Relaxed surfaces of Ca2Pd12Ge7 (P-6)

Miller indices refer to the conventional cell with roughly a = 10.1 Å, c = 3.9 Å. A slab's termination, or an adsorbate's site, needn't be the most stable one. Unless it was free, the lattice is the bulk crystal's, which may come from another functional.

A (12-31) slab (8 Ca, 28 Ge and 48 Pd atoms), relaxed in r2SCAN with the first 42 atoms held:
84
Lattice="10.9027 0 0 -2.049 12.6168 0 0 0 24.1859" pbc="T T F"
Ge 6.922 0.615 10.033
Ge 7.493 5.921 10.195
Ge 0.472 9.586 10.244
Pd 2.9 5.344 10.32
Ge 4.182 7.562 10.308
Pd 6.645 3.241 10.444
Pd -0.982 7.347 10.371
Ca 3.402 10.555 10.615
Pd 9.168 1.637 10.72
Pd 9.354 4.458 10.683
Pd 4.621 1.035 10.846
Pd 0.187 12.069 10.806
Pd 9.035 10.132 10.95
Ca 1.361 2.573 11.036
Pd 6.592 8.461 11.031
Pd 6.461 11.479 10.965
Ge 0.605 5.59 11.307
Pd 1.854 7.823 11.297
Ge 4.314 3.506 11.432
Pd 5.45 5.746 11.475
Ge 8.698 12.526 11.63
Ge 8.283 3.188 12.556
Ge 8.854 8.494 12.718
Pd 4.261 7.917 12.843
Ge 5.543 10.135 12.831
Ge 1.833 12.159 12.767
Pd 0.379 9.92 12.894
Pd 8.006 5.814 12.967
Ca 6.812 0.512 13.138
Pd -0.373 4.21 13.243
Pd -0.188 7.031 13.206
Pd 3.597 2.026 13.329
Pd 5.982 3.608 13.369
Pd 1.543 0.088 13.473
Pd 9.871 1.435 13.488
Ca 2.722 5.146 13.559
Pd 7.953 11.034 13.553
Ge 1.966 8.163 13.83
Pd 3.215 10.396 13.82
Ge 5.675 6.08 13.954
Pd 6.811 8.319 13.998
Ge 1.206 2.482 14.153
Ge 3.539 10.732 7.465
Ge 6.298 3.66 7.801
Ge -1.106 6.96 7.772
Ge 2.824 4.933 7.854
Ca 1.989 7.956 8.033
Pd 5.328 0.469 8.128
Pd 1.525 2.761 8.13
Pd 8.43 4.822 8.061
Pd 7.924 1.898 8.173
Pd 5.7 11.654 8.273
Pd 7.52 7.549 8.432
Pd -1.141 9.386 8.352
Pd 1.263 11.057 8.389
Pd 4.974 8.963 8.497
Ca 8.807 12.568 8.462
Pd 5.209 5.866 8.575
Ge 10.045 3.02 8.653
Ge 2.987 0.89 8.798
Pd 0.451 5.297 8.757
Pd 4.186 3.156 8.913
Ge 7.338 9.92 9
Ge 9.715 5.9 15.215
Pd 9.474 8.616 15.211
Pd 1.791 12.525 15.308
Ge 5.18 2.191 15.376
Pd 5.65 10.459 15.385
Ge 9.055 0.117 15.495
Ge -0.506 11.256 15.504
Ca 8.227 3.182 15.682
Pd 1.171 6.782 15.725
Pd 4.852 4.667 15.79
Pd 7.356 6.275 15.799
Pd 1.273 9.606 15.75
Pd 0.451 0.985 15.944
Pd 0.428 4.094 15.879
Pd 6.65 0.359 16.046
Pd 2.852 2.677 15.997
Ca 4.161 7.775 16.169
Ge 3.338 10.869 16.294
Ge 7.269 8.7 16.432
Pd 8.251 10.889 16.444
Ge 2.572 5 16.733

A (12-31) slab (8 Ca, 28 Ge and 48 Pd atoms), relaxed in r2SCAN with the first 42 atoms held:
84
Lattice="10.9027 0 0 -2.049 12.6168 0 0 0 24.1859" pbc="T T F"
Ge 3.539 10.732 6.215
Ge -1.106 6.96 6.522
Ge 6.298 3.66 6.551
Ge 2.824 4.933 6.604
Pd 8.43 4.822 6.811
Ca 1.989 7.956 6.783
Pd 5.328 0.469 6.878
Pd 7.924 1.898 6.923
Pd 1.525 2.761 6.88
Pd 5.7 11.654 7.023
Pd -1.141 9.386 7.102
Pd 1.263 11.057 7.139
Pd 7.52 7.549 7.182
Pd 4.974 8.963 7.247
Ca 8.807 12.568 7.212
Pd 5.209 5.866 7.325
Ge 10.045 3.02 7.403
Ge 2.987 0.89 7.548
Pd 0.451 5.297 7.507
Pd 4.186 3.156 7.663
Ge 7.338 9.92 7.75
Ge 6.922 0.615 8.783
Ge 7.493 5.921 8.945
Ge 0.472 9.586 8.994
Pd 2.9 5.344 9.07
Pd -0.982 7.347 9.121
Ge 4.182 7.562 9.058
Pd 6.645 3.241 9.194
Pd 9.354 4.458 9.433
Ca 3.402 10.555 9.365
Pd 9.168 1.637 9.47
Pd 4.621 1.035 9.596
Pd 0.187 12.069 9.556
Pd 9.035 10.132 9.7
Pd 6.461 11.479 9.715
Ca 1.361 2.573 9.786
Pd 6.592 8.461 9.781
Pd 1.854 7.823 10.047
Ge 0.605 5.59 10.057
Ge 4.314 3.506 10.182
Pd 5.45 5.746 10.225
Ge 8.698 12.526 10.38
Ge 8.28 3.253 11.31
Ge 8.955 8.565 11.523
Ge 1.807 12.158 11.498
Pd 8.043 5.946 11.615
Pd 4.263 7.904 11.615
Pd 0.417 9.919 11.622
Ge 5.564 10.154 11.587
Ca 6.825 0.561 11.918
Pd -0.44 4.248 12.009
Pd -0.118 7.014 11.976
Pd 3.596 2.036 12.075
Pd 9.829 1.457 12.234
Pd 5.991 3.633 12.163
Pd 1.534 0.011 12.263
Pd 7.852 11.142 12.277
Ca 2.744 5.154 12.375
Pd 3.257 10.401 12.519
Ge 1.992 8.202 12.644
Ge 5.741 6.116 12.716
Pd 6.84 8.385 12.695
Ge 1.187 2.497 12.892
Ge 9.753 5.918 13.993
Pd 9.512 8.527 14.013
Pd 1.856 12.55 14.039
Ge 5.189 2.22 14.146
Pd 5.665 10.474 14.148
Ge 9.048 0.142 14.256
Ca 8.237 3.215 14.454
Pd 7.389 6.314 14.535
Pd 1.203 6.815 14.526
Pd 1.253 9.67 14.511
Ge -0.389 11.466 14.485
Pd 0.455 4.118 14.629
Pd 4.879 4.698 14.562
Pd 0.415 1.06 14.701
Pd 2.86 2.702 14.737
Pd 6.657 0.384 14.819
Ca 4.201 7.785 14.942
Ge 3.364 10.865 15.021
Pd 8.31 10.897 15.083
Ge 7.287 8.725 15.165
Ge 2.594 5.014 15.514

A (12-31) slab with H added as an adsorbate (8 Ca, 28 Ge, 1 H and 48 Pd atoms), relaxed in r2SCAN with the first 42 atoms held:
85
Lattice="10.9027 0 0 -2.049 12.6168 0 0 0 24.1859" pbc="T T F"
Ge 3.539 10.732 6.215
Ge -1.106 6.96 6.522
Ge 6.298 3.66 6.551
Ge 2.824 4.933 6.604
Pd 8.43 4.822 6.811
Ca 1.989 7.956 6.783
Pd 5.328 0.469 6.878
Pd 7.924 1.898 6.923
Pd 1.525 2.761 6.88
Pd 5.7 11.654 7.023
Pd -1.141 9.386 7.102
Pd 1.263 11.057 7.139
Pd 7.52 7.549 7.182
Pd 4.974 8.963 7.247
Ca 8.807 12.568 7.212
Pd 5.209 5.866 7.325
Ge 10.045 3.02 7.403
Ge 2.987 0.89 7.548
Pd 0.451 5.297 7.507
Pd 4.186 3.156 7.663
Ge 7.338 9.92 7.75
Ge 6.922 0.615 8.783
Ge 7.493 5.921 8.945
Ge 0.472 9.586 8.994
Pd 2.9 5.344 9.07
Pd -0.982 7.347 9.121
Ge 4.182 7.562 9.058
Pd 6.645 3.241 9.194
Pd 9.354 4.458 9.433
Ca 3.402 10.555 9.365
Pd 9.168 1.637 9.47
Pd 4.621 1.035 9.596
Pd 0.187 12.069 9.556
Pd 9.035 10.132 9.7
Pd 6.461 11.479 9.715
Ca 1.361 2.573 9.786
Pd 6.592 8.461 9.781
Pd 1.854 7.823 10.047
Ge 0.605 5.59 10.057
Ge 4.314 3.506 10.182
Pd 5.45 5.746 10.225
Ge 8.698 12.526 10.38
Ge 8.282 3.259 11.32
Ge 8.93 8.551 11.508
Ge 1.813 12.143 11.5
Pd 8.036 5.929 11.643
Pd 4.271 7.913 11.601
Ge 5.581 10.148 11.594
Pd 0.396 9.921 11.653
Ca 6.841 0.553 11.917
Pd -0.435 4.26 12.013
Pd -0.112 7.032 11.966
Pd 3.59 2.014 12.058
Pd 5.969 3.612 12.138
Pd 1.535 0.026 12.241
Pd 9.828 1.466 12.241
Pd 7.88 11.132 12.285
Ca 2.752 5.15 12.373
Pd 3.273 10.403 12.529
Ge 2.004 8.208 12.63
Ge 5.742 6.097 12.718
Pd 6.837 8.358 12.716
Ge 1.183 2.505 12.882
Ge 9.77 5.947 13.975
Pd 9.51 8.561 14.011
Pd 1.843 12.543 14.041
Ge 5.194 2.21 14.126
Pd 5.68 10.496 14.144
Ge 9.069 0.182 14.267
Ge -0.423 11.353 14.364
Ca 8.189 3.282 14.485
Pd 1.216 6.824 14.514
Pd 1.29 9.651 14.523
Pd 0.468 4.136 14.623
Pd 7.393 6.335 14.611
Pd 0.476 1.048 14.692
Pd 2.893 2.754 14.69
Pd 5.001 4.699 14.685
Pd 6.665 0.392 14.811
Ca 4.224 7.791 14.936
Ge 3.376 10.882 15.028
Pd 8.296 10.942 15.144
Ge 7.295 8.771 15.164
Ge 2.629 5.033 15.486
H 6.646 5.053 15.512

A (12-31) slab with H added as an adsorbate (8 Ca, 28 Ge, 1 H and 48 Pd atoms), relaxed in r2SCAN with the first 42 atoms held:
85
Lattice="10.9027 0 0 -2.049 12.6168 0 0 0 24.1859" pbc="T T F"
Ge 2.572 5 6.202
Ge 7.269 8.7 6.504
Pd 8.251 10.889 6.492
Ge 3.338 10.869 6.642
Ca 4.161 7.775 6.767
Pd 6.65 0.359 6.89
Pd 2.852 2.677 6.939
Pd 0.451 0.985 6.992
Pd 0.428 4.094 7.057
Pd 4.852 4.667 7.146
Pd 7.356 6.275 7.137
Pd 1.171 6.782 7.211
Pd 1.273 9.606 7.185
Ca 8.227 3.182 7.254
Ge 9.055 0.117 7.441
Ge -0.506 11.256 7.432
Ge 5.18 2.191 7.559
Pd 5.65 10.459 7.551
Pd 1.791 12.525 7.627
Ge 9.715 5.9 7.72
Pd 9.474 8.616 7.725
Ge 1.206 2.482 8.783
Pd 6.811 8.319 8.938
Ge 5.675 6.08 8.981
Ge 1.966 8.163 9.106
Pd 3.215 10.396 9.116
Pd 9.871 1.435 9.448
Ca 2.722 5.146 9.377
Pd 7.953 11.034 9.382
Pd 1.543 0.088 9.463
Pd 3.597 2.026 9.607
Pd 5.982 3.608 9.567
Pd -0.373 4.21 9.693
Pd -0.188 7.031 9.73
Ca 6.812 0.512 9.798
Pd 8.006 5.814 9.969
Pd 0.379 9.92 10.042
Pd 4.261 7.917 10.093
Ge 5.543 10.135 10.105
Ge 8.854 8.494 10.218
Ge 1.833 12.159 10.169
Ge 8.283 3.188 10.38
Ge 8.69 12.484 11.298
Ge 4.311 3.496 11.509
Pd 5.45 5.734 11.453
Ge 0.593 5.585 11.65
Pd 1.853 7.834 11.666
Ca 1.335 2.536 11.939
Pd 6.48 8.485 11.948
Pd 8.961 10.095 12.033
Pd 6.459 11.447 11.977
Pd 4.592 1.038 12.062
Pd 9.385 4.402 12.231
Pd 0.177 12.054 12.166
Pd 9.211 1.608 12.263
Pd 6.638 3.164 12.397
Ca 3.389 10.542 12.36
Pd -1.033 7.3 12.507
Pd 2.878 5.31 12.575
Ge 7.534 5.975 12.675
Ge 4.149 7.519 12.694
Ge 0.405 9.578 12.678
Ge 6.962 0.611 12.886
Pd 4.152 3.121 14.013
Ge 7.296 9.882 13.981
Ge 2.965 0.855 14.149
Pd 0.431 5.252 14.195
Ge 10.029 2.976 14.306
Pd 5.169 5.819 14.368
Pd 7.47 7.516 14.509
Pd 4.928 8.931 14.503
Ca 8.821 12.5 14.497
Pd -1.142 9.306 14.637
Pd 5.295 0.383 14.738
Pd 1.158 11.02 14.687
Pd 5.689 11.628 14.671
Pd 7.888 1.864 14.777
Pd 1.506 2.715 14.838
Pd 8.372 4.767 14.8
Ca 1.895 7.96 14.936
Ge 6.258 3.623 15.093
Ge 2.795 4.909 15.06
Ge 9.729 6.866 15.153
Ge 3.528 10.719 15.504
H 0.138 9.914 15.665

A (12-31) slab with H added as an adsorbate (8 Ca, 28 Ge, 1 H and 48 Pd atoms), relaxed in r2SCAN with the first 42 atoms held:
85
Lattice="10.9027 0 0 -2.049 12.6168 0 0 0 24.1859" pbc="T T F"
Ge 2.572 5 6.202
Ge 7.269 8.7 6.504
Pd 8.251 10.889 6.492
Ge 3.338 10.869 6.642
Ca 4.161 7.775 6.767
Pd 6.65 0.359 6.89
Pd 2.852 2.677 6.939
Pd 0.451 0.985 6.992
Pd 0.428 4.094 7.057
Pd 4.852 4.667 7.146
Pd 7.356 6.275 7.137
Pd 1.171 6.782 7.211
Pd 1.273 9.606 7.185
Ca 8.227 3.182 7.254
Ge 9.055 0.117 7.441
Ge -0.506 11.256 7.432
Ge 5.18 2.191 7.559
Pd 5.65 10.459 7.551
Pd 1.791 12.525 7.627
Ge 9.715 5.9 7.72
Pd 9.474 8.616 7.725
Ge 1.206 2.482 8.783
Pd 6.811 8.319 8.938
Ge 5.675 6.08 8.981
Ge 1.966 8.163 9.106
Pd 3.215 10.396 9.116
Pd 9.871 1.435 9.448
Ca 2.722 5.146 9.377
Pd 7.953 11.034 9.382
Pd 1.543 0.088 9.463
Pd 3.597 2.026 9.607
Pd 5.982 3.608 9.567
Pd -0.373 4.21 9.693
Pd -0.188 7.031 9.73
Ca 6.812 0.512 9.798
Pd 8.006 5.814 9.969
Pd 0.379 9.92 10.042
Pd 4.261 7.917 10.093
Ge 5.543 10.135 10.105
Ge 8.854 8.494 10.218
Ge 1.833 12.159 10.169
Ge 8.283 3.188 10.38
Ge 8.686 12.482 11.288
Ge 4.322 3.499 11.509
Pd 5.466 5.744 11.476
Ge 0.592 5.576 11.645
Pd 1.836 7.827 11.65
Ca 1.341 2.533 11.94
Pd 6.526 8.477 11.935
Pd 8.977 10.101 12.018
Pd 6.462 11.436 11.982
Pd 4.582 1.035 12.078
Pd 9.379 4.386 12.238
Pd 0.161 12.058 12.162
Pd 9.205 1.596 12.256
Ca 3.363 10.535 12.343
Pd 6.644 3.163 12.402
Pd -1.101 7.253 12.473
Pd 2.889 5.321 12.566
Ge 7.539 5.989 12.722
Ge 4.147 7.543 12.663
Ge 0.421 9.549 12.711
Ge 6.95 0.598 12.894
Pd 4.177 3.145 14.018
Ge 7.296 9.858 13.991
Ge 2.979 0.856 14.153
Pd 0.442 5.241 14.178
Ge 10.042 2.956 14.301
Pd 5.076 5.865 14.474
Ca 8.795 12.503 14.474
Pd 7.475 7.496 14.633
Pd 4.951 8.878 14.565
Pd -1.173 9.288 14.577
Pd 1.21 11.023 14.57
Pd 5.669 11.603 14.655
Pd 5.313 0.427 14.778
Pd 7.9 1.857 14.775
Pd 1.514 2.695 14.85
Pd 8.422 4.756 14.825
Ca 1.964 7.927 14.905
Ge 6.288 3.635 15.087
Ge 2.769 4.876 15.054
Ge -1.107 6.887 15.149
H 5.77 7.314 15.298
Ge 3.503 10.691 15.457

A (12-31) slab with H added as an adsorbate (8 Ca, 28 Ge, 1 H and 48 Pd atoms), relaxed in r2SCAN with the first 42 atoms held:
85
Lattice="10.9027 0 0 -2.049 12.6168 0 0 0 24.1859" pbc="T T F"
Ge 2.572 5 6.202
Ge 7.269 8.7 6.504
Pd 8.251 10.889 6.492
Ge 3.338 10.869 6.642
Ca 4.161 7.775 6.767
Pd 6.65 0.359 6.89
Pd 2.852 2.677 6.939
Pd 0.451 0.985 6.992
Pd 0.428 4.094 7.057
Pd 4.852 4.667 7.146
Pd 7.356 6.275 7.137
Pd 1.171 6.782 7.211
Pd 1.273 9.606 7.185
Ca 8.227 3.182 7.254
Ge 9.055 0.117 7.441
Ge -0.506 11.256 7.432
Ge 5.18 2.191 7.559
Pd 5.65 10.459 7.551
Pd 1.791 12.525 7.627
Ge 9.715 5.9 7.72
Pd 9.474 8.616 7.725
Ge 1.206 2.482 8.783
Pd 6.811 8.319 8.938
Ge 5.675 6.08 8.981
Ge 1.966 8.163 9.106
Pd 3.215 10.396 9.116
Pd 9.871 1.435 9.448
Ca 2.722 5.146 9.377
Pd 7.953 11.034 9.382
Pd 1.543 0.088 9.463
Pd 3.597 2.026 9.607
Pd 5.982 3.608 9.567
Pd -0.373 4.21 9.693
Pd -0.188 7.031 9.73
Ca 6.812 0.512 9.798
Pd 8.006 5.814 9.969
Pd 0.379 9.92 10.042
Pd 4.261 7.917 10.093
Ge 5.543 10.135 10.105
Ge 8.854 8.494 10.218
Ge 1.833 12.159 10.169
Ge 8.283 3.188 10.38
Ge 8.684 12.494 11.287
Ge 4.317 3.497 11.507
Pd 5.458 5.734 11.451
Ge 0.599 5.588 11.649
Pd 1.86 7.845 11.674
Ca 1.337 2.535 11.942
Pd 6.512 8.477 11.943
Pd 8.968 10.11 12.01
Pd 6.463 11.463 11.959
Pd 4.587 1.041 12.054
Pd 9.384 4.399 12.237
Pd 0.154 12.07 12.151
Pd 9.205 1.613 12.265
Pd 6.641 3.155 12.396
Pd -1.054 7.286 12.47
Ca 3.393 10.56 12.488
Pd 2.887 5.311 12.572
Ge 7.541 5.992 12.687
Ge 4.161 7.524 12.685
Ge 0.415 9.574 12.706
Ge 6.949 0.617 12.907
Pd 4.171 3.129 14.01
Ge 7.297 9.9 13.97
Ge 2.991 0.861 14.143
Pd 0.44 5.268 14.185
Ge 10.045 3 14.316
Pd 5.188 5.836 14.353
Pd 7.465 7.529 14.53
Pd 4.957 8.926 14.496
Ca 8.813 12.524 14.485
Pd -1.179 9.326 14.579
Pd 1.218 11.045 14.568
Pd 5.68 11.638 14.67
Pd 5.328 0.452 14.791
Pd 7.918 1.878 14.783
Pd 1.524 2.726 14.836
Pd 8.385 4.795 14.812
Ca 1.942 7.938 14.929
Ge 6.275 3.62 15.1
Ge 2.814 4.913 15.063
Ge 9.754 6.918 15.137
Ge 3.5 10.697 15.614
H 3.547 10.596 17.164

A (12-31) slab with S added as an adsorbate (8 Ca, 28 Ge, 48 Pd and 1 S atoms), relaxed in r2SCAN with the first 42 atoms held:
85
Lattice="10.9027 0 0 -2.049 12.6168 0 0 0 24.1859" pbc="T T F"
Ge 3.539 10.732 6.215
Ge -1.106 6.96 6.522
Ge 6.298 3.66 6.551
Ge 2.824 4.933 6.604
Pd 8.43 4.822 6.811
Ca 1.989 7.956 6.783
Pd 5.328 0.469 6.878
Pd 7.924 1.898 6.923
Pd 1.525 2.761 6.88
Pd 5.7 11.654 7.023
Pd -1.141 9.386 7.102
Pd 1.263 11.057 7.139
Pd 7.52 7.549 7.182
Pd 4.974 8.963 7.247
Ca 8.807 12.568 7.212
Pd 5.209 5.866 7.325
Ge 10.045 3.02 7.403
Ge 2.987 0.89 7.548
Pd 0.451 5.297 7.507
Pd 4.186 3.156 7.663
Ge 7.338 9.92 7.75
Ge 6.922 0.615 8.783
Ge 7.493 5.921 8.945
Ge 0.472 9.586 8.994
Pd 2.9 5.344 9.07
Pd -0.982 7.347 9.121
Ge 4.182 7.562 9.058
Pd 6.645 3.241 9.194
Pd 9.354 4.458 9.433
Ca 3.402 10.555 9.365
Pd 9.168 1.637 9.47
Pd 4.621 1.035 9.596
Pd 0.187 12.069 9.556
Pd 9.035 10.132 9.7
Pd 6.461 11.479 9.715
Ca 1.361 2.573 9.786
Pd 6.592 8.461 9.781
Pd 1.854 7.823 10.047
Ge 0.605 5.59 10.057
Ge 4.314 3.506 10.182
Pd 5.45 5.746 10.225
Ge 8.698 12.526 10.38
Ge 8.281 3.259 11.344
Ge 8.902 8.526 11.479
Ge 1.816 12.142 11.497
Pd 4.271 7.913 11.6
Ge 5.586 10.144 11.596
Pd 8.036 5.887 11.695
Pd 0.4 9.918 11.653
Ca 6.845 0.553 11.907
Pd -0.418 4.248 11.995
Pd -0.12 7.036 11.955
Pd 3.588 2.01 12.055
Pd 5.965 3.611 12.142
Pd 1.537 0.019 12.235
Pd 9.821 1.453 12.236
Pd 7.893 11.113 12.286
Ca 2.746 5.146 12.362
Pd 3.272 10.405 12.528
Ge 2.008 8.201 12.627
Ge 5.714 6.076 12.739
Pd 6.827 8.327 12.717
Ge 1.174 2.485 12.876
Ge 9.75 5.932 13.935
Pd -1.386 8.619 13.957
Pd 1.832 12.532 14.039
Ge 5.197 2.2 14.112
Ge 9.061 0.136 14.245
Pd 5.678 10.465 14.15
Ge -0.437 11.319 14.337
Pd 1.186 6.823 14.504
Pd 1.293 9.635 14.526
Pd 0.461 4.128 14.605
Pd 7.403 6.335 14.632
Pd 0.46 1.033 14.685
Pd 2.88 2.735 14.671
Ca 8.249 3.201 14.662
Pd 4.995 4.684 14.748
Pd 6.652 0.36 14.785
Ca 4.22 7.759 14.961
Ge 3.37 10.862 15.028
Ge 7.313 8.757 15.148
Pd 8.296 10.931 15.173
Ge 2.605 5.026 15.456
S 6.836 4.786 16.292

A (12-31) slab with S added as an adsorbate (8 Ca, 28 Ge, 48 Pd and 1 S atoms), relaxed in r2SCAN with the first 42 atoms held:
85
Lattice="10.9027 0 0 -2.049 12.6168 0 0 0 24.1859" pbc="T T F"
Ge 2.572 5 6.202
Ge 7.269 8.7 6.504
Pd 8.251 10.889 6.492
Ge 3.338 10.869 6.642
Ca 4.161 7.775 6.767
Pd 6.65 0.359 6.89
Pd 2.852 2.677 6.939
Pd 0.451 0.985 6.992
Pd 0.428 4.094 7.057
Pd 4.852 4.667 7.146
Pd 7.356 6.275 7.137
Pd 1.171 6.782 7.211
Pd 1.273 9.606 7.185
Ca 8.227 3.182 7.254
Ge 9.055 0.117 7.441
Ge -0.506 11.256 7.432
Ge 5.18 2.191 7.559
Pd 5.65 10.459 7.551
Pd 1.791 12.525 7.627
Ge 9.715 5.9 7.72
Pd 9.474 8.616 7.725
Ge 1.206 2.482 8.783
Pd 6.811 8.319 8.938
Ge 5.675 6.08 8.981
Ge 1.966 8.163 9.106
Pd 3.215 10.396 9.116
Pd 9.871 1.435 9.448
Ca 2.722 5.146 9.377
Pd 7.953 11.034 9.382
Pd 1.543 0.088 9.463
Pd 3.597 2.026 9.607
Pd 5.982 3.608 9.567
Pd -0.373 4.21 9.693
Pd -0.188 7.031 9.73
Ca 6.812 0.512 9.798
Pd 8.006 5.814 9.969
Pd 0.379 9.92 10.042
Pd 4.261 7.917 10.093
Ge 5.543 10.135 10.105
Ge 8.854 8.494 10.218
Ge 1.833 12.159 10.169
Ge 8.283 3.188 10.38
Ge 8.704 12.474 11.319
Ge 4.311 3.497 11.506
Pd 5.445 5.736 11.454
Ge 0.589 5.587 11.646
Pd 1.848 7.829 11.661
Ca 1.323 2.529 11.933
Pd 6.485 8.474 11.929
Pd 8.974 10.092 12.034
Pd 6.465 11.452 11.968
Pd 4.599 1.044 12.053
Pd 9.385 4.411 12.229
Pd 0.187 12.058 12.151
Pd 9.215 1.61 12.257
Ca 3.377 10.537 12.345
Pd 6.636 3.176 12.402
Pd -0.998 7.333 12.549
Pd 2.873 5.304 12.577
Ge 7.534 5.971 12.679
Ge 4.136 7.521 12.689
Ge 0.422 9.584 12.725
Ge 6.965 0.617 12.874
Ge 7.259 9.879 13.937
Pd 4.153 3.125 14.008
Ge 2.954 0.871 14.121
Pd 0.434 5.259 14.188
Ge 10.034 2.98 14.294
Pd 5.176 5.816 14.361
Pd 7.45 7.51 14.502
Pd 4.926 8.923 14.49
Pd 5.296 0.412 14.718
Pd -1.187 9.297 14.673
Pd 1.108 11.052 14.737
Pd 5.665 11.626 14.653
Ca 8.819 12.485 14.739
Pd 7.897 1.863 14.771
Pd 1.512 2.744 14.819
Pd 8.374 4.762 14.806
Ca 1.909 7.955 14.949
Ge 6.257 3.614 15.096
Ge 2.811 4.919 15.068
Ge 9.722 6.862 15.142
Ge 3.493 10.715 15.437
S -0.66 10.841 16.34

A (12-31) slab with S added as an adsorbate (8 Ca, 28 Ge, 48 Pd and 1 S atoms), relaxed in r2SCAN with the first 42 atoms held:
85
Lattice="10.9027 0 0 -2.049 12.6168 0 0 0 24.1859" pbc="T T F"
Ge 2.572 5 6.202
Ge 7.269 8.7 6.504
Pd 8.251 10.889 6.492
Ge 3.338 10.869 6.642
Ca 4.161 7.775 6.767
Pd 6.65 0.359 6.89
Pd 2.852 2.677 6.939
Pd 0.451 0.985 6.992
Pd 0.428 4.094 7.057
Pd 4.852 4.667 7.146
Pd 7.356 6.275 7.137
Pd 1.171 6.782 7.211
Pd 1.273 9.606 7.185
Ca 8.227 3.182 7.254
Ge 9.055 0.117 7.441
Ge -0.506 11.256 7.432
Ge 5.18 2.191 7.559
Pd 5.65 10.459 7.551
Pd 1.791 12.525 7.627
Ge 9.715 5.9 7.72
Pd 9.474 8.616 7.725
Ge 1.206 2.482 8.783
Pd 6.811 8.319 8.938
Ge 5.675 6.08 8.981
Ge 1.966 8.163 9.106
Pd 3.215 10.396 9.116
Pd 9.871 1.435 9.448
Ca 2.722 5.146 9.377
Pd 7.953 11.034 9.382
Pd 1.543 0.088 9.463
Pd 3.597 2.026 9.607
Pd 5.982 3.608 9.567
Pd -0.373 4.21 9.693
Pd -0.188 7.031 9.73
Ca 6.812 0.512 9.798
Pd 8.006 5.814 9.969
Pd 0.379 9.92 10.042
Pd 4.261 7.917 10.093
Ge 5.543 10.135 10.105
Ge 8.854 8.494 10.218
Ge 1.833 12.159 10.169
Ge 8.283 3.188 10.38
Ge 8.687 12.489 11.291
Pd 5.446 5.737 11.444
Ge 4.323 3.484 11.506
Ge 0.597 5.585 11.652
Pd 1.857 7.814 11.672
Ca 1.342 2.528 11.929
Pd 6.513 8.47 11.936
Pd 8.982 10.101 12.03
Pd 6.459 11.455 11.964
Pd 4.586 1.028 12.078
Pd 9.399 4.392 12.231
Pd 0.162 12.062 12.16
Pd 9.204 1.606 12.256
Ca 3.38 10.531 12.346
Pd 6.644 3.186 12.415
Pd 2.89 5.298 12.576
Ge 7.543 5.968 12.647
Pd -0.991 7.308 12.557
Ge 4.153 7.517 12.708
Ge 0.412 9.56 12.695
Ge 6.954 0.621 12.891
Ge 7.292 9.916 13.939
Pd 4.164 3.141 14.01
Ge 2.985 0.872 14.15
Pd 0.46 5.26 14.2
Ge 10.044 3.006 14.307
Pd 5.231 5.819 14.346
Pd 7.512 7.531 14.473
Pd 4.969 8.962 14.478
Pd 1.272 11.061 14.537
Ca 8.815 12.541 14.502
Pd -1.197 9.465 14.613
Pd 5.708 11.663 14.665
Pd 5.339 0.487 14.794
Pd 7.935 1.876 14.779
Pd 1.517 2.728 14.82
Pd 8.317 4.768 14.807
Ca 1.963 7.963 15.044
Ge 6.247 3.565 15.15
Ge 2.812 4.922 15.062
Ge 9.729 6.815 15.228
Ge 3.555 10.762 15.474
S -0.295 8.38 16.568
